Relaxed structures: Pm-3n Nb3Te(110) on C2/c SrAl4O7(001)

3 cells of Nb3Te(110) on 2 of SrAl4O7(001), with [1-11] along [010]; the film is strained by +1.1% and −1.0% in the plane and +0.2% along its normal. The learned potential PET-MAD placed the film on the substrate, for up to three pairs of terminations. DFT then relaxed up to 6 Å on each side of the interface, with the rest of the substrate held and the rest of the film rigid, and the same atoms of each slab alone.

The interface (56 Al, 72 Nb, 98 O, 14 Sr and 24 Te atoms), relaxed in r2SCAN+rVV10:
264
Lattice="-5.1318 7.4076 0 -10.6926 -7.4076 0 0 0 46.08" pbc="T T F"
O -10.312 3.321 6.605
O -2.399 3.321 6.605
O -10.161 -6.094 6.764
O -7.38 1.314 6.764
O -14.143 -1.372 7.121
O -6.231 -1.372 7.121
O -9.19 -0.675 7.199
O -1.278 -0.675 7.199
Al -15.4 -0.3 7.407
Al -7.488 -0.3 7.407
Sr -10.671 1.319 7.374
Sr -2.759 1.319 7.374
Al -9.097 -5.103 7.561
Al -13.264 -2.75 7.622
Al -5.352 -2.75 7.622
Al -6.316 2.304 7.561
O -9.17 -3.479 7.969
Al -9.922 -1.957 8.022
O -6.39 3.929 7.969
Al -7.141 5.45 8.022
O -11.653 -2.025 8.255
O -3.741 -2.025 8.255
O -13.058 1.572 8.606
O -5.146 1.572 8.606
O -5.875 -3.346 9.259
O -15.261 -0.106 9.302
O -7.349 -0.106 9.302
O -3.095 4.062 9.259
O -9.68 1.507 9.706
O -1.768 1.507 9.706
O -9.772 -1.424 9.858
Al -13.706 0.538 9.893
Al -5.794 0.539 9.893
O -6.992 5.983 9.858
Al -11.573 -1.785 10.022
Al -3.66 -1.785 10.022
Sr -8.083 -3.609 10.211
Al -8.849 0.094 10.206
Al -0.937 0.094 10.206
Sr -5.303 3.799 10.211
Al -10.187 3.017 10.373
Al -2.275 3.017 10.373
O -12.531 -0.51 10.611
O -4.619 -0.509 10.611
O -11.681 -3.277 10.98
O -8.9 4.131 10.98
O -8.967 -5.774 11.226
O -6.186 1.633 11.226
O -11.263 2.734 11.731
O -3.351 2.734 11.731
O -8.483 0.217 11.994
O -0.571 0.217 11.994
O -7.747 -2.526 12.378
O -4.966 4.882 12.378
Al -10.048 -6.008 12.572
Al -7.268 1.4 12.572
Al -11.4 -3.07 12.733
Al -8.62 4.337 12.733
O -10.554 -1.552 12.81
O -2.642 -1.552 12.81
Sr -12.014 0.555 12.81
Sr -4.102 0.555 12.81
Al -8.835 -1.294 12.888
Al -6.055 6.114 12.888
Al -6.561 -3.591 13.048
Al -3.78 3.816 13.048
O -10.629 -4.523 13.242
O -7.848 2.885 13.242
O -12.939 -2.869 13.627
O -5.026 -2.869 13.627
O -14.318 0.618 13.89
O -6.405 0.618 13.89
O -7.16 -4.534 14.389
O -4.38 2.873 14.389
O -8.539 -1.047 14.652
O -5.759 6.361 14.652
O -10.849 0.606 15.037
O -2.937 0.606 15.037
Al -14.917 -0.325 15.231
Al -7.005 -0.325 15.231
Al -12.642 -2.623 15.391
Al -4.73 -2.623 15.391
Sr -9.464 -4.471 15.469
O -10.924 -2.364 15.469
Al -10.078 -0.846 15.546
Al -2.165 -0.846 15.546
Sr -6.684 2.936 15.469
O -8.143 5.043 15.469
Al -11.43 2.091 15.707
Al -3.517 2.091 15.707
O -13.731 -1.391 15.9
O -5.819 -1.391 15.9
O -10.214 3.274 16.285
O -2.302 3.274 16.285
O -10.215 -6.651 16.549
O -7.434 0.757 16.549
O -12.523 1.861 17.048
O -4.611 1.861 17.048
O -9.743 -0.655 17.311
O -1.831 -0.655 17.311
O -9.007 -3.399 17.696
O -6.226 4.009 17.696
Al -8.528 0.527 17.89
Al -0.615 0.527 17.89
Al -12.66 -3.943 18.05
O -11.814 -2.425 18.128
O -3.902 -2.425 18.128
Sr -13.274 -0.318 18.128
Sr -5.361 -0.318 18.128
Al -9.88 3.464 18.05
Al -10.095 -2.166 18.205
Al -7.315 5.241 18.205
Al -7.82 -4.464 18.366
Al -5.04 2.943 18.366
O -11.889 -5.395 18.559
O -9.108 2.012 18.559
O -6.286 -3.742 18.944
O -3.506 3.665 18.944
O -15.546 -0.288 19.18
O -7.744 -0.229 19.27
O -5.701 1.985 19.644
O -8.388 -5.464 19.7
O -9.86 -1.953 20.019
O -7.016 5.574 19.959
O -4.378 -0.326 20.483
Al -5.42 6.154 20.516
Al -8.337 -1.221 20.587
O -12.198 -0.386 20.607
Al -5.926 -3.442 20.679
Al -3.184 3.847 20.664
O -9.326 4.181 20.674
Sr -10.679 -5.348 20.925
O -12.186 -3.302 20.877
Al -3.403 -1.697 20.896
Sr -8.136 2.018 20.855
Al -4.901 1.242 20.992
O -7.082 -2.259 21.134
Al -11.314 -1.805 21.095
Al -12.648 1.23 21.058
O -4.311 5.013 21.21
O -3.509 2.278 21.47
O -11.341 2.38 21.469
O -0.524 -0.22 21.901
O -8.771 -0.252 22.016
O -6.127 1.287 22.249
O -13.745 1.122 22.43
O -2.922 -1.432 22.621
O -10.981 -1.709 22.893
O -5.177 -3.115 23.129
Sr -14.166 -1.158 23.212
Al -1.597 -0.423 23.25
Al -3.055 2.439 23.163
Al -11.149 2.779 23.213
Sr -6.616 -1.101 23.252
O -10.483 -4.462 23.39
Al -9.78 -0.49 23.478
O -13.093 -3.411 23.626
O -7.633 3.413 23.556
O -10.417 1.232 23.748
O -2.015 1.194 23.688
Al -6.306 2.277 23.701
O -7.629 -4.155 23.758
Al -8.785 4.818 23.8
Al -9.022 -5.322 23.874
O -4.533 2.566 24.107
Al -11.358 -3.118 24.181
O -8.668 -1.325 24.698
O -5.792 6.628 24.75
Nb -11.505 -6.045 25.527
Nb -8.032 -3.509 25.677
Nb -3.267 3.66 25.68
Nb -10.784 1.232 25.759
Nb -5.229 1.303 25.822
Nb -7.846 3.46 25.8
Nb -1.946 -1.323 26.509
Nb -9.868 -1.185 26.535
Nb -4.576 -1.363 26.561
Nb -12.487 -1.193 26.64
Nb -7.181 -1.079 26.615
Nb -4.425 6.072 26.551
Nb -8.585 -5.793 27.075
Nb -11.13 -3.928 27.168
Nb -5.92 -4.059 27.346
Nb -3.02 1.617 27.42
Nb -8.447 1.573 27.466
Nb -5.719 3.275 27.49
Te -0.465 0.658 28.309
Te -8.511 -3.084 28.407
Te -8.362 4.288 28.445
Te -3.077 4.318 28.415
Te -11.122 0.63 28.462
Te -5.756 0.567 28.47
Nb -13.752 -0.276 29.24
Nb -11.136 -2.194 29.277
Nb -5.829 -2.199 29.314
Nb -8.446 -0.305 29.328
Nb -3.137 -0.31 29.299
Nb -5.701 5.255 29.308
Nb -9.85 -4.938 30.189
Nb -7.232 -4.938 30.248
Nb -1.773 2.459 30.216
Nb -7.06 2.441 30.265
Nb -9.712 2.471 30.258
Nb -4.416 2.482 30.269
Nb -13.762 -2.165 31.166
Nb -8.487 -2.165 31.166
Nb -3.213 -2.165 31.166
Nb -11.082 -0.311 31.166
Nb -5.807 -0.311 31.166
Nb -0.532 -0.311 31.166
Te -11.139 -3.09 32.097
Te -5.864 -3.09 32.097
Te -13.705 0.614 32.097
Te -8.43 0.614 32.097
Te -3.155 0.614 32.097
Te -5.721 4.318 32.097
Nb -11.196 -5.869 33.028
Nb -8.516 -4.015 33.028
Nb -11.053 1.539 33.028
Nb -5.779 1.539 33.028
Nb -8.373 3.393 33.028
Nb -3.098 3.393 33.028
Nb -12.422 -1.238 33.962
Nb -9.785 -1.238 33.953
Nb -7.147 -1.238 33.962
Nb -4.51 -1.238 33.953
Nb -1.873 -1.238 33.962
Nb -4.367 6.17 33.953
Nb -8.559 -5.868 34.895
Nb -11.152 -4.016 34.897
Nb -5.878 -4.016 34.897
Nb -8.416 1.54 34.895
Nb -3.142 1.54 34.895
Nb -5.734 3.392 34.897
Te -8.502 -3.089 35.796
Te -11.067 0.616 35.795
Te -5.792 0.616 35.795
Te -0.517 0.616 35.795
Te -8.359 4.319 35.796
Te -3.084 4.319 35.796
Nb -11.124 -2.116 36.759
Nb -5.849 -2.116 36.759
Nb -13.719 -0.355 36.762
Nb -8.444 -0.355 36.762
Nb -3.169 -0.355 36.762
Nb -5.706 5.292 36.759
Nb -9.855 -4.941 37.592
Nb -7.216 -4.94 37.604
Nb -9.712 2.467 37.592
Nb -7.073 2.468 37.604
Nb -4.437 2.467 37.592
Nb -1.798 2.468 37.604
Nb -13.778 -2.252 38.543
Nb -8.503 -2.252 38.543
Nb -11.068 -0.217 38.542
Nb -5.794 -0.217 38.542
Nb -0.519 -0.217 38.542
Nb -8.36 5.156 38.543
Te -11.145 -3.1 39.511
Te -5.871 -3.1 39.511
Te -13.703 0.628 39.515
Te -8.428 0.628 39.515
Te -3.153 0.628 39.515
Te -5.728 4.308 39.511

The strained slab of Pm-3n Nb3Te(110) alone (72 Nb and 24 Te atoms), relaxed in r2SCAN+rVV10:
96
Lattice="-5.1318 7.4076 0 -10.6926 -7.4076 0 0 0 26.88" pbc="T T F"
Nb -11.194 -6.098 6.55
Nb -8.498 -3.806 6.55
Nb -11.051 1.309 6.55
Nb -5.776 1.309 6.55
Nb -8.355 3.602 6.55
Nb -3.08 3.602 6.55
Nb -12.409 -1.248 7.472
Nb -9.772 -1.25 7.475
Nb -7.134 -1.248 7.472
Nb -4.497 -1.25 7.475
Nb -1.859 -1.248 7.472
Nb -4.354 6.158 7.475
Nb -8.54 -5.826 8.074
Nb -11.148 -4.078 8.073
Nb -8.397 1.582 8.074
Nb -3.122 1.582 8.074
Nb -11.005 3.33 8.073
Nb -5.73 3.33 8.073
Te -8.491 -3.117 9.239
Te -11.053 0.621 9.239
Te -5.778 0.621 9.239
Te -0.503 0.621 9.239
Te -8.348 4.29 9.239
Te -3.073 4.29 9.239
Nb -11.113 -2.207 10.097
Nb -5.838 -2.207 10.097
Nb -13.706 -0.29 10.097
Nb -8.431 -0.29 10.097
Nb -3.156 -0.29 10.097
Nb -5.695 5.201 10.097
Nb -9.844 -4.952 11.035
Nb -7.206 -4.952 11.044
Nb -9.7 2.455 11.035
Nb -7.063 2.456 11.044
Nb -4.426 2.455 11.035
Nb -1.788 2.456 11.044
Nb -13.75 -2.176 11.976
Nb -8.475 -2.176 11.976
Nb -3.2 -2.176 11.976
Nb -11.069 -0.322 11.976
Nb -5.794 -0.321 11.976
Nb -0.519 -0.322 11.976
Te -11.126 -3.1 12.907
Te -5.852 -3.1 12.907
Te -13.692 0.603 12.907
Te -8.417 0.603 12.907
Te -3.143 0.603 12.907
Te -5.709 4.307 12.907
Nb -11.184 -5.88 13.837
Nb -8.503 -4.025 13.838
Nb -11.04 1.528 13.837
Nb -5.766 1.528 13.837
Nb -8.36 3.382 13.838
Nb -3.085 3.382 13.838
Nb -12.409 -1.249 14.772
Nb -9.772 -1.249 14.763
Nb -7.135 -1.249 14.772
Nb -4.497 -1.249 14.763
Nb -1.86 -1.249 14.772
Nb -4.354 6.159 14.763
Nb -8.547 -5.878 15.705
Nb -11.14 -4.026 15.706
Nb -5.865 -4.026 15.706
Nb -8.404 1.529 15.705
Nb -3.129 1.529 15.705
Nb -5.722 3.382 15.706
Te -8.489 -3.099 16.606
Te -11.054 0.606 16.605
Te -5.779 0.606 16.605
Te -0.504 0.606 16.605
Te -8.346 4.308 16.606
Te -3.071 4.308 16.606
Nb -11.111 -2.126 17.568
Nb -5.837 -2.126 17.568
Nb -13.706 -0.365 17.572
Nb -8.431 -0.365 17.572
Nb -3.157 -0.365 17.572
Nb -5.694 5.281 17.568
Nb -9.842 -4.951 18.401
Nb -7.203 -4.95 18.414
Nb -9.699 2.456 18.401
Nb -7.06 2.457 18.414
Nb -4.425 2.456 18.401
Nb -1.785 2.457 18.414
Nb -13.765 -2.262 19.353
Nb -8.49 -2.262 19.353
Nb -11.056 -0.227 19.352
Nb -5.781 -0.227 19.352
Nb -0.506 -0.227 19.352
Nb -8.347 5.146 19.353
Te -11.133 -3.11 20.321
Te -5.858 -3.11 20.321
Te -13.69 0.617 20.325
Te -8.415 0.617 20.325
Te -3.14 0.617 20.325
Te -5.715 4.297 20.321

The interface (56 Al, 72 Nb, 98 O, 14 Sr and 24 Te atoms), relaxed in r2SCAN+rVV10:
264
Lattice="-5.1318 7.4076 0 -10.6926 -7.4076 0 0 0 48" pbc="T T F"
O -10.312 3.321 7.175
O -2.399 3.321 7.175
O -10.161 -6.094 7.334
O -7.38 1.314 7.334
O -14.143 -1.372 7.691
O -6.231 -1.372 7.691
O -9.19 -0.675 7.769
O -1.278 -0.675 7.769
Sr -10.671 1.319 7.944
Sr -2.759 1.319 7.944
Al -15.4 -0.3 7.977
Al -7.488 -0.3 7.977
Al -9.097 -5.103 8.131
Al -6.316 2.304 8.131
Al -13.264 -2.75 8.192
Al -5.352 -2.75 8.192
O -9.17 -3.479 8.54
O -6.39 3.929 8.54
Al -9.922 -1.957 8.592
Al -7.141 5.45 8.592
O -11.653 -2.025 8.825
O -3.741 -2.025 8.825
O -13.058 1.572 9.176
O -5.146 1.572 9.176
O -5.875 -3.346 9.829
O -3.095 4.062 9.829
O -15.261 -0.106 9.872
O -7.349 -0.106 9.872
O -9.68 1.507 10.277
O -1.768 1.507 10.277
O -9.772 -1.424 10.428
O -6.992 5.983 10.428
Al -13.706 0.538 10.463
Al -5.794 0.539 10.463
Al -11.573 -1.785 10.592
Al -3.66 -1.785 10.592
Sr -8.083 -3.609 10.782
Al -8.849 0.094 10.776
Al -0.937 0.094 10.776
Sr -5.303 3.799 10.782
Al -10.187 3.017 10.944
Al -2.275 3.017 10.944
O -12.531 -0.51 11.181
O -4.619 -0.509 11.181
O -11.681 -3.277 11.55
O -8.9 4.131 11.55
O -8.967 -5.774 11.796
O -6.186 1.633 11.796
O -11.263 2.734 12.301
O -3.351 2.734 12.301
O -8.483 0.217 12.564
O -0.571 0.217 12.564
O -7.747 -2.526 12.949
O -4.966 4.882 12.949
Al -10.048 -6.008 13.142
Al -7.268 1.4 13.142
Al -11.4 -3.07 13.303
Al -8.62 4.337 13.303
O -10.554 -1.552 13.38
O -2.642 -1.552 13.38
Sr -12.014 0.555 13.38
Sr -4.102 0.555 13.38
Al -8.835 -1.294 13.458
Al -6.055 6.114 13.458
Al -6.561 -3.591 13.618
Al -3.78 3.816 13.618
O -10.629 -4.523 13.812
O -7.848 2.885 13.812
O -12.939 -2.869 14.197
O -5.026 -2.869 14.197
O -14.318 0.618 14.46
O -6.405 0.618 14.46
O -7.16 -4.534 14.96
O -4.38 2.873 14.96
O -8.539 -1.047 15.223
O -5.759 6.361 15.223
O -10.849 0.606 15.608
O -2.937 0.606 15.608
Al -14.917 -0.325 15.801
Al -7.005 -0.325 15.801
Sr -9.464 -4.471 16.039
Al -12.642 -2.623 15.962
Al -4.73 -2.623 15.962
O -10.924 -2.364 16.039
Sr -6.684 2.936 16.039
O -8.143 5.043 16.039
Al -10.078 -0.846 16.117
Al -2.165 -0.846 16.117
Al -11.43 2.091 16.277
Al -3.517 2.091 16.277
O -13.731 -1.391 16.471
O -5.819 -1.391 16.471
O -10.214 3.274 16.856
O -2.302 3.274 16.856
O -10.215 -6.651 17.119
O -7.434 0.757 17.119
O -12.523 1.861 17.618
O -4.611 1.861 17.618
O -9.743 -0.655 17.881
O -1.831 -0.655 17.881
O -9.007 -3.399 18.266
O -6.226 4.009 18.266
Al -8.528 0.527 18.46
Al -0.615 0.527 18.46
Al -12.66 -3.943 18.62
Al -9.88 3.464 18.62
O -11.814 -2.425 18.698
O -3.902 -2.425 18.698
Sr -13.274 -0.318 18.698
Sr -5.361 -0.318 18.698
Al -10.095 -2.166 18.776
Al -7.315 5.241 18.776
Al -7.82 -4.464 18.936
Al -5.04 2.943 18.936
O -11.889 -5.395 19.13
O -9.108 2.012 19.13
O -6.286 -3.742 19.514
O -3.506 3.665 19.514
O -15.507 -0.373 19.625
O -7.748 -0.23 19.867
O -8.424 -5.356 20.304
O -5.617 1.986 20.281
O -6.983 5.495 20.519
O -9.889 -1.878 20.601
O -4.145 -0.265 20.935
Al -5.389 6.14 20.981
O -12.276 -0.259 21.088
Al -5.943 -3.449 21.24
Al -8.339 -1.201 21.219
Al -3.227 3.858 21.239
O -9.366 4.213 21.294
Sr -7.976 2.051 21.364
O -12.256 -3.205 21.509
Al -3.352 -1.708 21.475
Sr -10.763 -5.25 21.557
Al -11.405 -1.685 21.587
Al -4.75 1.204 21.604
Al -12.685 1.343 21.645
O -4.28 5.075 21.746
O -7.067 -2.252 21.778
O -11.345 2.437 22.162
O -3.611 2.459 22.243
O -0.43 -0.145 22.263
O -8.778 -0.257 22.67
O -5.891 0.923 22.911
O -13.752 1.361 23.042
O -2.89 -1.456 23.199
O -7.208 3.31 23.342
O -11.316 -1.344 23.366
O -10.188 -3.84 23.592
Sr -14.154 -1.069 23.63
Al -1.505 -0.39 23.599
O -1.831 1.293 23.816
Al -11.014 2.795 23.91
O -4.87 -3.219 23.958
Sr -6.501 -1.362 23.98
Al -9.949 -0.323 23.997
Al -6.065 2.248 24.047
Al -2.951 2.557 23.951
Al -8.267 4.433 24.221
Al -8.963 -4.833 24.304
O -7.395 -3.968 24.63
Al -11.012 -2.71 24.637
O -10.363 1.312 24.576
O -12.853 -3.366 24.726
O -5.662 5.985 24.69
O -4.501 2.439 24.829
O -9.765 -1.513 25.341
Te -7.516 0.997 26.023
Te -12.934 0.56 26.128
Te -2.122 0.668 26.495
Nb -5.956 5.546 26.582
Nb -7.694 -3.672 26.751
Nb -13.119 -3.365 26.829
Nb -10.29 1.503 26.805
Nb -10.253 -5.661 26.87
Nb -4.799 1.666 26.85
Nb -7.798 3.806 26.954
Nb -9.023 -1.056 27.623
Nb -6.394 -1.043 27.835
Nb -11.699 -1.112 27.918
Nb -14.463 -1.038 27.908
Nb -3.698 -1.01 27.965
Nb -10.424 -3.766 28.552
Nb -12.999 1.854 28.649
Nb -10.265 3.548 28.558
Nb -4.985 3.581 28.643
Nb -7.668 1.762 28.735
Nb -2.457 1.966 28.82
Te -10.571 -6.562 29.614
Te -7.775 -2.869 29.579
Te -10.352 0.832 29.602
Te -13.07 -2.817 29.71
Te -5.068 0.838 29.654
Te -7.59 4.576 29.662
Nb -5.171 -1.983 30.538
Nb -10.357 -1.944 30.528
Nb -7.734 -0.088 30.55
Nb -2.478 -0.052 30.601
Nb -13.012 -0.042 30.564
Nb -4.999 5.462 30.571
Nb -11.783 -4.696 31.506
Nb -9.145 -4.726 31.453
Nb -11.641 2.687 31.472
Nb -8.993 2.697 31.453
Nb -6.373 2.673 31.501
Nb -3.744 2.705 31.507
Nb -13.051 -1.941 32.417
Nb -7.776 -1.941 32.417
Nb -15.645 -0.087 32.418
Nb -10.37 -0.087 32.418
Nb -5.096 -0.087 32.418
Nb -7.633 5.466 32.417
Te -10.428 -2.866 33.349
Te -5.153 -2.866 33.349
Te -12.993 0.838 33.349
Te -7.719 0.838 33.349
Te -2.444 0.838 33.349
Te -5.01 4.542 33.349
Nb -10.485 -5.645 34.28
Nb -13.079 -3.791 34.279
Nb -7.804 -3.791 34.279
Nb -10.342 1.763 34.28
Nb -5.067 1.763 34.28
Nb -7.661 3.617 34.279
Nb -14.348 -1.014 35.205
Nb -11.71 -1.014 35.214
Nb -9.073 -1.014 35.205
Nb -6.436 -1.014 35.214
Nb -3.798 -1.014 35.205
Nb -6.293 6.394 35.214
Nb -10.44 -3.789 36.144
Nb -10.297 3.619 36.144
Nb -5.022 3.619 36.144
Nb -12.98 1.75 36.163
Nb -7.705 1.75 36.163
Nb -2.43 1.75 36.163
Te -10.497 -6.572 37.018
Te -13.065 -2.857 37.031
Te -7.79 -2.857 37.031
Te -10.354 0.835 37.018
Te -5.079 0.835 37.018
Te -7.647 4.551 37.031
Nb -10.412 -1.892 38.03
Nb -5.137 -1.892 38.03
Nb -4.994 5.516 38.03
Nb -13.007 -0.13 38.122
Nb -7.732 -0.13 38.122
Nb -2.458 -0.13 38.122
Nb -11.776 -4.722 38.823
Nb -9.144 -4.729 38.818
Nb -11.633 2.686 38.823
Nb -9.001 2.678 38.818
Nb -6.358 2.686 38.823
Nb -3.726 2.678 38.818
Nb -15.665 -0.024 39.712
Nb -10.39 -0.024 39.712
Nb -5.115 -0.024 39.712
Nb -13.071 -2.154 39.791
Nb -7.796 -2.154 39.791
Nb -7.653 5.254 39.791
Te -10.438 -2.878 40.797
Te -5.163 -2.878 40.797
Te -5.02 4.53 40.797

The strained slab of Pm-3n Nb3Te(110) alone (72 Nb and 24 Te atoms), relaxed in r2SCAN+rVV10:
96
Lattice="-5.1318 7.4076 0 -10.6926 -7.4076 0 0 0 28" pbc="T T F"
Te -12.97 0.847 6.565
Te -7.695 0.847 6.564
Te -2.421 0.847 6.565
Nb -10.473 -5.878 7.571
Nb -13.1 -3.712 7.624
Nb -7.823 -3.712 7.624
Nb -10.33 1.531 7.571
Nb -5.055 1.53 7.571
Nb -7.683 3.696 7.624
Nb -14.302 -1.005 8.527
Nb -11.685 -1.021 8.533
Nb -9.027 -1.005 8.527
Nb -6.411 -1.021 8.533
Nb -3.752 -1.006 8.527
Nb -6.267 6.387 8.533
Nb -10.419 -3.827 9.191
Nb -10.276 3.58 9.191
Nb -5 3.58 9.191
Nb -12.949 1.81 9.328
Nb -7.674 1.81 9.328
Nb -2.399 1.81 9.328
Te -10.471 -6.551 10.306
Te -13.043 -2.88 10.297
Te -7.768 -2.88 10.297
Te -10.328 0.857 10.306
Te -5.053 0.857 10.306
Te -7.625 4.527 10.297
Nb -10.391 -1.962 11.182
Nb -5.116 -1.962 11.182
Nb -12.983 -0.081 11.209
Nb -7.708 -0.081 11.209
Nb -2.433 -0.081 11.209
Nb -4.973 5.446 11.182
Nb -11.761 -4.724 12.14
Nb -9.117 -4.73 12.127
Nb -11.618 2.683 12.14
Nb -8.974 2.677 12.127
Nb -6.344 2.683 12.14
Nb -3.699 2.677 12.127
Nb -13.023 -1.957 13.066
Nb -7.748 -1.957 13.066
Nb -15.618 -0.103 13.066
Nb -10.343 -0.103 13.066
Nb -5.068 -0.103 13.066
Nb -7.605 5.451 13.066
Te -10.4 -2.882 13.997
Te -5.125 -2.882 13.997
Te -12.966 0.822 13.997
Te -7.691 0.822 13.997
Te -2.416 0.822 13.997
Te -4.982 4.526 13.997
Nb -10.457 -5.661 14.928
Nb -13.052 -3.807 14.928
Nb -7.777 -3.807 14.928
Nb -10.314 1.747 14.928
Nb -5.04 1.747 14.928
Nb -7.634 3.601 14.928
Nb -14.32 -1.03 15.854
Nb -11.683 -1.03 15.862
Nb -9.046 -1.03 15.854
Nb -6.408 -1.03 15.862
Nb -3.771 -1.03 15.854
Nb -6.265 6.378 15.862
Nb -10.412 -3.805 16.793
Nb -12.952 1.735 16.811
Nb -7.677 1.735 16.811
Nb -2.402 1.735 16.811
Nb -10.269 3.603 16.793
Nb -4.994 3.603 16.793
Te -10.469 -6.588 17.667
Te -13.038 -2.872 17.68
Te -7.763 -2.872 17.68
Te -10.326 0.82 17.667
Te -5.052 0.82 17.667
Te -7.62 4.535 17.68
Nb -10.384 -1.908 18.678
Nb -5.109 -1.908 18.678
Nb -4.966 5.5 18.678
Nb -12.98 -0.145 18.771
Nb -7.705 -0.145 18.771
Nb -2.43 -0.145 18.771
Nb -11.748 -4.738 19.471
Nb -9.116 -4.745 19.467
Nb -11.605 2.67 19.471
Nb -8.973 2.663 19.467
Nb -6.33 2.67 19.471
Nb -3.698 2.663 19.467
Nb -13.043 -2.17 20.44
Nb -7.768 -2.17 20.44
Nb -15.637 -0.04 20.36
Nb -10.362 -0.04 20.36
Nb -5.088 -0.04 20.36
Nb -7.625 5.238 20.44
Te -10.41 -2.894 21.445
Te -5.135 -2.894 21.445
Te -4.992 4.514 21.445
